Relaxed surfaces of Ge7Se (C2/m)

Miller indices refer to the conventional cell with roughly a = 34.2 Å, b = 4.0 Å, c = 5.6 Å, beta = 90.2°. A slab's termination, or an adsorbate's site, needn't be the most stable one. Unless it was free, the lattice is the bulk crystal's, which may come from another functional.

A (100) slab (14 Ge and 2 Se atoms), relaxed in r2SCAN:
16
Lattice="3.9917 0 0 0 5.6679 0 0 0 28.5719" pbc="T T F"
Ge 0 0.392 6.947
Se 1.996 2.027 7.282
Ge 0 4.816 9.166
Ge 1.996 3.378 9.339
Ge 0 0.459 11.253
Ge 1.996 1.883 11.285
Ge 1.996 3.307 13.283
Ge 0 4.728 13.277
Ge 0 0.469 15.295
Ge 1.996 1.89 15.288
Ge 1.996 3.313 17.287
Ge 0 4.737 17.319
Ge 1.996 1.819 19.232
Ge 0 0.381 19.406
Se 1.996 3.17 21.29
Ge 0 4.804 21.625
